Relaxed structures: P63/mmc Ru(0001) on P42/mnm GeO2(100)

10 cells of Ru(0001) on 5 of GeO2(100), with [14-50] along [012]; the film is strained by +1.4% and −1.1% in the plane and +0.1% along its normal. The learned potential PET-MAD placed the film on the substrate, for up to three pairs of terminations. DFT then relaxed up to 6 Å on each side of the interface, with the rest of the substrate held and the rest of the film rigid, and the same atoms of each slab alone.

The strained slab of P63/mmc Ru(0001) alone (Ru60), relaxed in r2SCAN+rVV10:
60
Lattice="-5.7505 4.3996 0 -2.8753 -8.7991 0 0 0 24" pbc="T T F"
Ru -4.238 -7.124 6.765
Ru -2.225 -5.364 6.765
Ru -4.813 -4.484 6.765
Ru -7.401 -3.604 6.765
Ru -2.8 -2.724 6.765
Ru -5.388 -1.845 6.765
Ru -0.788 -0.965 6.765
Ru -3.375 -0.085 6.765
Ru -5.963 0.795 6.765
Ru -3.951 2.555 6.765
Ru -2.71 -6.835 8.799
Ru -5.298 -5.955 8.799
Ru -3.285 -4.196 8.799
Ru -5.873 -3.316 8.799
Ru -1.273 -2.436 8.799
Ru -3.861 -1.556 8.799
Ru -6.448 -0.676 8.799
Ru -1.848 0.204 8.799
Ru -4.436 1.084 8.799
Ru -5.011 3.724 8.799
Ru -4.232 -7.127 10.932
Ru -2.219 -5.367 10.932
Ru -4.807 -4.487 10.932
Ru -7.395 -3.607 10.932
Ru -2.794 -2.728 10.932
Ru -5.382 -1.848 10.932
Ru -0.782 -0.968 10.932
Ru -3.369 -0.088 10.932
Ru -5.957 0.792 10.932
Ru -3.945 2.552 10.932
Ru -2.709 -6.835 13.057
Ru -5.297 -5.955 13.057
Ru -3.284 -4.195 13.057
Ru -5.872 -3.315 13.057
Ru -1.271 -2.436 13.057
Ru -3.859 -1.556 13.057
Ru -6.447 -0.676 13.057
Ru -1.846 0.204 13.057
Ru -4.434 1.084 13.057
Ru -5.009 3.724 13.057
Ru -4.242 -7.118 15.208
Ru -2.23 -5.358 15.208
Ru -4.817 -4.478 15.208
Ru -7.405 -3.598 15.208
Ru -2.805 -2.719 15.208
Ru -5.393 -1.839 15.208
Ru -0.792 -0.959 15.208
Ru -3.38 -0.079 15.208
Ru -5.968 0.801 15.208
Ru -3.955 2.561 15.208
Ru -2.707 -6.841 17.26
Ru -5.295 -5.961 17.26
Ru -3.282 -4.201 17.26
Ru -5.87 -3.321 17.26
Ru -1.269 -2.441 17.26
Ru -3.857 -1.561 17.26
Ru -6.445 -0.681 17.26
Ru -1.844 0.199 17.26
Ru -4.432 1.079 17.26
Ru -5.007 3.718 17.26
